Relaxed structures from a DFT study of interstitial Si in NbSi2 (P6222)

They can include metastable forms and reference structures, such as a clean host or a free molecule. Learned potentials proposed many of the starting structures, and made any amorphous part.

A periodic cell (Nb54Si109), relaxed in r2SCAN:
163
Lattice="0 0 13.1637 14.3827 0 0 7.1914 12.4558 0" pbc="T T T"
Si 10.805 3.54 1.027
Si 13.166 4.763 1.027
Si 10.704 0.617 1.063
Si 1.147 0.652 1.097
Si 5.93 0.657 1.095
Nb 3.596 2.076 1.094
Nb 8.384 2.071 1.09
Nb 13.21 2.067 1.051
Si 6.044 3.492 1.091
Si 15.655 3.498 1.093
Si 3.544 4.811 1.091
Si 8.315 4.805 1.093
Nb 5.992 6.227 1.094
Nb 10.761 6.235 1.051
Nb 15.587 6.232 1.09
Si 18.041 7.646 1.095
Si 8.441 7.651 1.097
Si 13.266 7.686 1.064
Si 5.936 8.962 1.094
Si 10.718 8.967 1.091
Si 15.536 8.969 1.093
Nb 8.39 10.379 1.097
Nb 13.186 10.383 1.092
Nb 17.976 10.376 1.092
Si 10.843 11.797 1.094
Si 15.626 11.79 1.093
Si 20.444 11.792 1.09
Si 11.686 2.431 2.993
Si 12.283 5.872 2.994
Si 4.788 1.314 3.288
Si 9.514 1.258 3.312
Si 14.38 1.321 3.286
Si 2.399 2.835 3.282
Si 7.172 2.824 3.271
Nb 9.577 4.131 3.272
Nb 4.794 4.152 3.287
Nb 14.394 4.172 3.272
Si 7.189 5.468 3.282
Si 16.799 5.479 3.271
Si 4.801 6.989 3.288
Si 9.591 6.983 3.286
Si 14.456 7.045 3.312
Nb 7.193 8.309 3.288
Nb 16.79 8.312 3.291
Nb 11.991 8.358 3.285
Si 9.582 9.626 3.291
Si 14.391 9.645 3.288
Si 19.182 9.615 3.288
Si 7.197 11.133 3.291
Si 11.98 11.145 3.288
Si 16.771 11.114 3.288
Nb 14.373 12.447 3.291
Nb 19.171 12.401 3.284
Nb 9.587 12.45 3.287
Si 11.986 4.151 4.388
Si 8.429 0.647 5.504
Si 3.656 0.651 5.487
Si 13.24 0.663 5.489
Nb 1.248 2.054 5.491
Nb 5.98 2.072 5.485
Nb 10.763 2.076 5.504
Si 3.563 3.488 5.487
Si 8.244 3.459 5.463
Si 6.025 4.815 5.487
Si 15.727 4.845 5.463
Nb 3.608 6.232 5.484
Nb 8.34 6.25 5.491
Nb 13.207 6.228 5.504
Si 10.731 7.641 5.489
Si 5.932 7.653 5.487
Si 15.542 7.657 5.504
Si 8.446 8.97 5.484
Si 13.244 8.964 5.493
Si 18.042 8.967 5.487
Nb 5.998 10.378 5.488
Nb 10.782 10.381 5.488
Nb 15.581 10.38 5.488
Si 8.333 11.79 5.484
Si 13.121 11.793 5.488
Si 17.919 11.796 5.493
Si 13.625 3.551 5.782
Si 10.347 4.754 5.782
Si 1.139 0.646 7.685
Si 10.716 0.647 7.683
Si 5.931 0.655 7.68
Nb 13.178 2.05 7.724
Nb 3.599 2.076 7.683
Nb 8.383 2.073 7.685
Si 10.865 3.436 7.748
Si 6.038 3.486 7.682
Si 15.686 3.494 7.712
Si 3.55 4.818 7.682
Si 8.284 4.81 7.712
Si 13.105 4.868 7.748
Nb 5.988 6.227 7.683
Nb 15.588 6.231 7.685
Nb 10.793 6.254 7.724
Si 18.039 7.649 7.68
Si 8.449 7.657 7.685
Si 13.254 7.657 7.683
Si 5.935 8.963 7.681
Si 10.727 8.972 7.679
Si 15.527 8.967 7.684
Nb 8.389 10.38 7.678
Nb 13.185 10.38 7.682
Nb 17.977 10.38 7.681
Si 10.844 11.796 7.681
Si 15.635 11.792 7.684
Si 20.435 11.788 7.678
Nb 7.191 0.001 9.871
Si 4.795 1.315 9.875
Si 9.583 1.31 9.877
Si 14.397 1.304 9.884
Si 2.409 2.825 9.887
Si 7.185 2.834 9.875
Si 11.994 2.828 9.902
Nb 4.794 4.152 9.876
Nb 9.581 4.153 9.873
Nb 14.389 4.15 9.873
Si 7.178 5.479 9.887
Si 11.977 5.476 9.902
Si 16.786 5.469 9.875
Si 4.792 6.989 9.875
Si 9.573 6.999 9.884
Si 14.387 6.993 9.877
Nb 7.187 8.307 9.876
Nb 11.984 8.305 9.869
Nb 16.78 8.302 9.87
Si 9.586 9.624 9.873
Si 14.385 9.622 9.871
Si 19.175 9.618 9.872
Si 7.192 11.135 9.872
Si 11.986 11.141 9.872
Si 16.776 11.137 9.871
Nb 9.592 12.452 9.876
Nb 19.177 12.454 9.868
Si 13.127 3.482 12.037
Si 10.843 4.821 12.037
Si 13.245 0.639 12.055
Si 3.656 0.658 12.067
Si 8.444 0.653 12.064
Nb 1.199 2.074 12.07
Nb 5.994 2.074 12.068
Nb 10.785 2.069 12.065
Si 3.54 3.495 12.068
Si 8.323 3.492 12.062
Si 6.048 4.808 12.068
Si 15.647 4.811 12.061
Nb 8.389 6.229 12.07
Nb 13.185 6.234 12.066
Nb 17.977 6.229 12.068
Si 5.932 7.645 12.067
Si 10.725 7.664 12.055
Si 15.526 7.65 12.064
Si 8.445 8.965 12.066
Si 13.239 8.978 12.052
Si 18.037 8.96 12.064
Nb 5.994 10.374 12.063
Nb 10.785 10.384 12.063
Nb 15.581 10.379 12.063
Si 8.334 11.794 12.066
Si 13.125 11.799 12.064
Si 17.922 11.781 12.051

A periodic cell (Nb54Si109), relaxed in r2SCAN:
163
Lattice="0 0 13.1637 14.3827 0 0 7.1914 12.4558 0" pbc="T T T"
Si 1.282 0.6 0.956
Si 10.705 3.551 0.956
Si 5.949 0.659 1.093
Si 10.738 0.66 1.095
Nb 3.608 2.074 1.087
Nb 8.379 2.077 1.087
Nb 13.185 2.076 1.08
Si 6.038 3.492 1.092
Si 15.632 3.491 1.095
Si 3.533 4.808 1.094
Si 8.292 4.821 1.087
Si 13.127 4.819 1.093
Nb 5.978 6.226 1.092
Nb 10.778 6.235 1.086
Nb 15.574 6.223 1.101
Si 8.443 7.645 1.093
Si 18.029 7.644 1.099
Si 13.246 7.654 1.097
Si 5.932 8.954 1.097
Si 10.735 8.962 1.093
Si 15.532 8.963 1.099
Nb 8.4 10.373 1.087
Nb 13.2 10.381 1.092
Nb 17.986 10.384 1.102
Si 10.886 11.786 1.087
Si 15.646 11.799 1.094
Si 20.434 11.789 1.093
Si 14.637 1.122 2.995
Si 11.733 3.028 2.996
Nb 7.203 0.003 3.291
Nb 12.019 0.012 3.31
Si 4.803 1.313 3.284
Si 9.576 1.308 3.289
Si 2.411 2.843 3.289
Si 7.184 2.838 3.284
Nb 4.784 4.148 3.291
Nb 14.351 4.139 3.31
Nb 9.552 4.192 3.284
Si 7.164 5.482 3.292
Si 11.975 5.539 3.293
Si 16.772 5.469 3.289
Si 4.785 6.981 3.289
Si 9.582 6.996 3.285
Si 14.385 6.999 3.293
Nb 7.19 8.293 3.292
Nb 11.988 8.314 3.292
Nb 16.78 8.304 3.296
Si 9.597 9.61 3.285
Si 14.393 9.626 3.289
Si 19.176 9.608 3.294
Si 7.203 11.067 3.294
Si 12.014 11.125 3.292
Si 16.788 11.138 3.289
Nb 9.627 12.415 3.284
Si 13.185 2.076 4.387
Si 3.666 0.653 5.481
Si 8.452 0.665 5.486
Nb 5.994 2.075 5.479
Nb 10.815 2.097 5.465
Nb 15.556 2.054 5.465
Si 3.535 3.486 5.486
Si 8.321 3.498 5.481
Si 6.041 4.804 5.486
Si 15.654 4.817 5.486
Si 10.79 4.855 5.481
Nb 8.38 6.231 5.483
Nb 17.97 6.22 5.484
Nb 13.168 6.28 5.491
Si 5.933 7.614 5.482
Si 10.725 7.656 5.489
Si 15.525 7.654 5.491
Si 8.453 8.95 5.489
Si 13.245 8.993 5.482
Si 18.036 8.953 5.491
Nb 6.01 10.327 5.491
Nb 10.798 10.376 5.483
Nb 15.59 10.387 5.484
Si 8.388 11.752 5.481
Si 13.137 11.802 5.486
Si 17.907 11.79 5.486
Si 13.283 0.342 5.779
Si 13.085 3.81 5.779
Si 1.149 0.653 7.682
Si 5.94 0.664 7.676
Si 10.736 0.664 7.68
Nb 3.589 2.071 7.673
Nb 8.398 2.08 7.673
Nb 13.185 2.075 7.694
Si 6.047 3.487 7.676
Si 10.838 3.497 7.682
Si 15.634 3.487 7.68
Si 3.534 4.806 7.681
Si 8.324 4.812 7.678
Nb 5.985 6.215 7.683
Nb 10.786 6.239 7.689
Nb 15.587 6.238 7.688
Si 8.445 7.64 7.681
Si 18.029 7.634 7.682
Si 13.254 7.685 7.688
Si 5.924 8.921 7.688
Si 10.732 8.967 7.681
Si 15.532 8.973 7.682
Nb 8.392 10.368 7.689
Nb 13.194 10.392 7.683
Nb 17.974 10.368 7.688
Si 10.855 11.795 7.678
Si 15.644 11.801 7.681
Si 13.146 4.96 7.819
Si 20.414 11.647 7.818
Nb 7.194 0.004 9.87
Nb 11.98 0.004 9.891
Si 4.798 1.319 9.864
Si 9.583 1.317 9.868
Si 14.382 1.309 9.871
Si 2.404 2.834 9.867
Si 7.189 2.832 9.864
Si 11.988 2.842 9.87
Nb 4.793 4.147 9.87
Nb 14.389 4.147 9.891
Nb 9.586 4.157 9.869
Si 7.187 5.465 9.872
Si 11.96 5.489 9.904
Si 16.778 5.462 9.877
Si 4.792 6.978 9.877
Si 9.584 6.994 9.872
Si 14.389 7.003 9.886
Nb 7.191 8.297 9.878
Nb 11.987 8.31 9.878
Nb 16.78 8.303 9.876
Si 9.594 9.613 9.872
Si 14.387 9.629 9.877
Si 19.172 9.604 9.886
Si 7.218 11.118 9.903
Si 11.991 11.142 9.872
Si 16.783 11.145 9.876
Nb 9.593 12.45 9.869
Nb 10.788 2.068 12.047
Nb 15.582 2.083 12.047
Si 10.841 4.843 12.035
Si 8.337 11.764 12.035
Si 3.671 0.655 12.052
Si 8.455 0.657 12.062
Si 13.25 0.656 12.068
Nb 5.994 2.076 12.062
Si 3.532 3.494 12.062
Si 8.316 3.496 12.053
Si 13.119 3.495 12.068
Si 6.042 4.812 12.062
Si 15.642 4.815 12.071
Nb 8.385 6.23 12.061
Nb 13.182 6.233 12.07
Nb 17.974 6.228 12.069
Si 5.93 7.643 12.066
Si 15.527 7.646 12.075
Si 10.726 7.653 12.067
Si 8.452 8.954 12.067
Si 13.248 8.965 12.066
Si 18.034 8.961 12.075
Nb 5.996 10.374 12.07
Nb 10.793 10.377 12.061
Nb 15.587 10.379 12.069
Si 13.136 11.796 12.062
Si 17.919 11.792 12.071

A periodic cell (Nb54Si109), relaxed in r2SCAN:
163
Lattice="0 0 13.1637 14.3827 0 0 7.1914 12.4558 0" pbc="T T T"
Si 15.583 3.695 0.881
Si 1.134 0.558 0.981
Si 6.022 0.628 1.005
Si 10.739 0.662 1.095
Nb 3.576 2.076 1.144
Nb 8.402 2.076 1.096
Nb 13.222 2.076 1.119
Si 6.056 3.497 1.097
Si 10.848 3.486 1.097
Si 3.548 4.816 1.125
Si 8.337 4.81 1.095
Si 13.092 4.826 1.082
Nb 5.996 6.231 1.099
Nb 10.778 6.228 1.09
Nb 15.58 6.255 1.087
Si 8.447 7.639 1.097
Si 13.238 7.651 1.089
Si 18.041 7.65 1.097
Si 5.936 8.958 1.096
Si 10.732 8.952 1.088
Si 15.531 8.974 1.093
Nb 8.391 10.377 1.095
Nb 13.194 10.378 1.084
Nb 17.984 10.379 1.094
Si 10.862 11.782 1.088
Si 15.666 11.794 1.084
Si 20.418 11.788 1.097
Si 1.463 2.345 2.668
Si 5.012 1.083 3.127
Si 9.588 1.31 3.291
Si 7.202 2.849 3.289
Si 11.975 2.849 3.293
Nb 9.588 4.145 3.291
Nb 4.843 4.219 3.304
Nb 14.333 4.219 3.278
Si 7.213 5.482 3.29
Si 11.963 5.482 3.292
Si 16.78 5.493 3.291
Si 4.795 6.996 3.295
Si 9.588 6.978 3.291
Si 14.382 6.995 3.287
Nb 7.192 8.295 3.293
Nb 11.985 8.295 3.29
Nb 16.78 8.3 3.291
Si 9.588 9.595 3.291
Si 14.387 9.61 3.287
Si 19.172 9.61 3.295
Si 7.178 11.053 3.288
Si 11.999 11.053 3.294
Si 16.78 11.106 3.291
Nb 9.588 12.404 3.291
Nb 14.414 12.415 3.285
Nb 19.146 12.416 3.297
Si 14.166 1.083 3.455
Si 3.332 2.344 3.915
Nb 1.218 2.076 5.438
Si 8.438 0.662 5.487
Nb 5.954 2.076 5.463
Nb 10.775 2.076 5.486
Si 8.329 3.486 5.486
Si 13.121 3.497 5.486
Si 6.085 4.826 5.5
Si 10.839 4.81 5.488
Si 15.629 4.816 5.457
Nb 8.399 6.227 5.492
Nb 13.181 6.231 5.483
Nb 17.98 6.255 5.496
Si 10.73 7.638 5.485
Si 15.518 7.65 5.486
Si 5.939 7.651 5.493
Si 8.446 8.952 5.495
Si 13.241 8.958 5.486
Si 18.029 8.974 5.49
Nb 10.786 10.377 5.488
Nb 15.576 10.379 5.488
Nb 20.366 10.378 5.498
Si 8.315 11.782 5.495
Si 13.141 11.788 5.486
Si 17.894 11.794 5.498
Si 3.66 0.557 5.602
Si 13.155 0.628 5.577
Si 3.593 3.695 5.702
Si 1.141 0.667 7.671
Si 5.935 0.666 7.678
Si 10.722 0.664 7.688
Nb 3.602 2.079 7.706
Nb 8.386 2.077 7.678
Nb 13.186 2.083 7.688
Si 6.052 3.49 7.687
Si 10.845 3.492 7.679
Si 15.641 3.49 7.667
Si 8.334 4.809 7.683
Si 13.121 4.816 7.673
Nb 5.996 6.236 7.692
Nb 10.783 6.227 7.68
Nb 15.579 6.228 7.673
Si 8.446 7.644 7.685
Si 13.237 7.648 7.673
Si 18.044 7.669 7.684
Si 5.935 8.964 7.686
Si 10.725 8.954 7.677
Si 15.521 8.963 7.678
Nb 8.387 10.378 7.685
Nb 13.181 10.38 7.678
Nb 17.979 10.385 7.687
Si 10.838 11.752 7.727
Si 15.637 11.798 7.68
Si 20.438 11.781 7.708
Si 3.546 4.904 7.77
Nb 2.397 0.006 9.873
Nb 7.192 0.003 9.869
Nb 11.985 0.003 9.877
Si 4.793 1.313 9.877
Si 9.589 1.322 9.873
Si 14.384 1.313 9.869
Si 2.397 2.849 9.873
Si 7.195 2.837 9.875
Si 11.982 2.837 9.871
Nb 9.589 4.15 9.873
Nb 4.798 4.156 9.889
Nb 14.379 4.156 9.857
Si 7.193 5.466 9.878
Si 11.984 5.466 9.869
Si 16.78 5.496 9.873
Si 4.798 7.001 9.886
Si 9.589 6.985 9.873
Si 14.379 7.001 9.86
Nb 7.192 8.304 9.877
Nb 11.985 8.304 9.869
Nb 16.78 8.314 9.873
Si 9.588 9.611 9.873
Si 14.383 9.626 9.867
Si 19.177 9.626 9.88
Si 7.189 11.137 9.872
Si 11.988 11.137 9.874
Si 16.78 11.146 9.873
Nb 15.575 2.079 12.04
Si 15.631 4.904 11.976
Si 8.339 11.753 12.02
Si 13.122 11.781 12.038
Si 3.654 0.667 12.076
Si 8.455 0.664 12.057
Si 13.242 0.666 12.068
Nb 5.991 2.084 12.058
Nb 10.791 2.077 12.068
Si 3.536 3.49 12.079
Si 8.332 3.493 12.067
Si 13.125 3.49 12.059
Si 6.056 4.816 12.073
Si 10.843 4.81 12.063
Nb 3.598 6.228 12.073
Nb 8.394 6.227 12.066
Nb 13.181 6.236 12.054
Si 5.94 7.648 12.073
Si 10.731 7.644 12.061
Si 15.516 7.669 12.062
Si 8.452 8.954 12.069
Si 13.242 8.964 12.06
Si 18.039 8.963 12.068
Nb 5.996 10.38 12.068
Nb 10.79 10.379 12.061
Nb 15.581 10.385 12.059
Si 17.923 11.798 12.066

A periodic cell (Nb54Si109), relaxed in r2SCAN:
163
Lattice="0 0 13.1637 14.3827 0 0 7.1914 12.4558 0" pbc="T T T"
Si 1.099 0.341 0.809
Si 15.68 3.81 0.809
Si 5.931 0.665 1.102
Si 10.717 0.653 1.107
Nb 3.569 2.098 1.123
Nb 8.389 2.076 1.109
Nb 13.211 2.054 1.123
Si 6.062 3.498 1.107
Si 10.848 3.486 1.102
Si 8.341 4.805 1.102
Si 13.112 4.817 1.102
Si 3.593 4.855 1.107
Nb 6.003 6.231 1.105
Nb 10.795 6.22 1.104
Nb 15.597 6.28 1.097
Si 8.449 7.614 1.106
Si 13.24 7.654 1.097
Si 18.041 7.657 1.099
Si 5.929 8.951 1.099
Si 10.73 8.953 1.098
Si 15.521 8.993 1.106
Nb 8.373 10.327 1.097
Nb 13.175 10.387 1.104
Nb 17.968 10.376 1.105
Si 10.858 11.79 1.102
Si 15.629 11.803 1.102
Si 20.377 11.752 1.107
Si 1.198 2.076 2.2
Nb 2.364 0.013 3.278
Nb 7.18 0.003 3.297
Si 4.807 1.309 3.299
Si 9.58 1.313 3.304
Si 7.199 2.838 3.304
Si 11.972 2.843 3.299
Nb 9.599 4.148 3.297
Nb 14.415 4.139 3.278
Nb 4.831 4.192 3.304
Si 7.219 5.482 3.296
Si 11.993 5.469 3.299
Si 16.79 5.539 3.294
Si 4.801 6.997 3.303
Si 9.598 6.981 3.299
Si 14.38 6.999 3.295
Nb 7.193 8.293 3.296
Nb 11.985 8.304 3.292
Nb 16.777 8.314 3.296
Si 9.59 9.608 3.295
Si 14.372 9.627 3.299
Si 19.169 9.611 3.303
Si 7.18 11.068 3.295
Si 11.977 11.139 3.299
Si 16.752 11.125 3.296
Nb 19.139 12.415 3.304
Si 14.129 1.123 3.592
Si 2.65 3.027 3.593
Si 3.645 0.66 5.493
Si 8.434 0.66 5.496
Nb 1.198 2.076 5.508
Nb 6.004 2.077 5.501
Nb 10.775 2.075 5.501
Si 8.345 3.492 5.496
Si 13.133 3.491 5.493
Si 6.09 4.821 5.501
Si 10.85 4.809 5.494
Si 15.639 4.819 5.495
Nb 3.604 6.235 5.502
Nb 8.404 6.226 5.496
Nb 13.191 6.223 5.486
Si 5.94 7.645 5.495
Si 10.736 7.644 5.489
Si 15.52 7.654 5.492
Si 8.45 8.954 5.492
Si 13.234 8.963 5.489
Si 18.03 8.962 5.495
Nb 10.779 10.384 5.487
Nb 15.566 10.381 5.496
Nb 20.366 10.373 5.502
Si 8.331 11.789 5.495
Si 13.12 11.799 5.494
Si 17.879 11.787 5.501
Si 13.101 0.6 5.632
Si 3.677 3.552 5.632
Si 1.132 0.656 7.684
Si 5.928 0.657 7.69
Si 10.712 0.655 7.699
Nb 3.595 2.069 7.705
Nb 8.389 2.076 7.69
Nb 13.184 2.083 7.705
Si 6.067 3.497 7.699
Si 10.851 3.495 7.69
Si 15.646 3.496 7.684
Si 3.542 4.843 7.717
Si 8.34 4.812 7.69
Si 13.123 4.816 7.681
Nb 5.998 6.231 7.691
Nb 10.791 6.228 7.683
Nb 15.583 6.234 7.682
Si 8.453 7.643 7.686
Si 13.238 7.647 7.677
Si 18.04 7.653 7.685
Si 5.93 8.955 7.685
Si 10.732 8.961 7.677
Si 15.517 8.965 7.686
Nb 8.386 10.374 7.682
Nb 13.178 10.379 7.683
Nb 17.972 10.377 7.691
Si 10.847 11.792 7.681
Si 15.629 11.796 7.69
Si 20.428 11.764 7.717
Si 16.805 5.489 9.848
Si 7.165 11.118 9.848
Nb 2.402 0.004 9.861
Nb 7.189 0.004 9.882
Si 4.799 1.318 9.884
Si 9.585 1.319 9.888
Si 14.384 1.309 9.881
Si 2.395 2.842 9.881
Si 7.193 2.832 9.888
Si 11.979 2.834 9.884
Nb 9.59 4.147 9.882
Nb 14.376 4.148 9.861
Nb 4.797 4.157 9.883
Si 7.195 5.465 9.88
Si 11.987 5.463 9.876
Si 4.798 6.994 9.88
Si 9.591 6.978 9.875
Si 14.376 7.003 9.866
Nb 7.191 8.297 9.874
Nb 11.985 8.304 9.876
Nb 16.779 8.31 9.874
Si 9.593 9.605 9.866
Si 14.379 9.629 9.875
Si 19.172 9.614 9.88
Si 11.983 11.145 9.875
Si 16.774 11.142 9.88
Nb 19.173 12.45 9.883
Si 15.619 4.961 11.933
Si 8.351 11.647 11.933
Si 3.647 0.664 12.072
Si 8.443 0.665 12.076
Si 13.234 0.654 12.07
Nb 1.198 2.075 12.058
Nb 5.984 2.08 12.079
Nb 10.794 2.071 12.079
Si 3.545 3.498 12.07
Si 8.336 3.487 12.076
Si 13.131 3.487 12.072
Si 6.059 4.812 12.074
Si 10.849 4.806 12.071
Nb 8.398 6.215 12.069
Nb 13.179 6.239 12.064
Nb 17.979 6.239 12.063
Si 5.937 7.64 12.071
Si 10.736 7.634 12.069
Si 15.511 7.686 12.064
Si 8.458 8.922 12.064
Si 13.234 8.973 12.069
Si 18.033 8.967 12.071
Nb 5.991 10.368 12.063
Nb 10.791 10.369 12.064
Nb 15.572 10.392 12.069
Si 13.121 11.801 12.071
Si 17.911 11.795 12.074
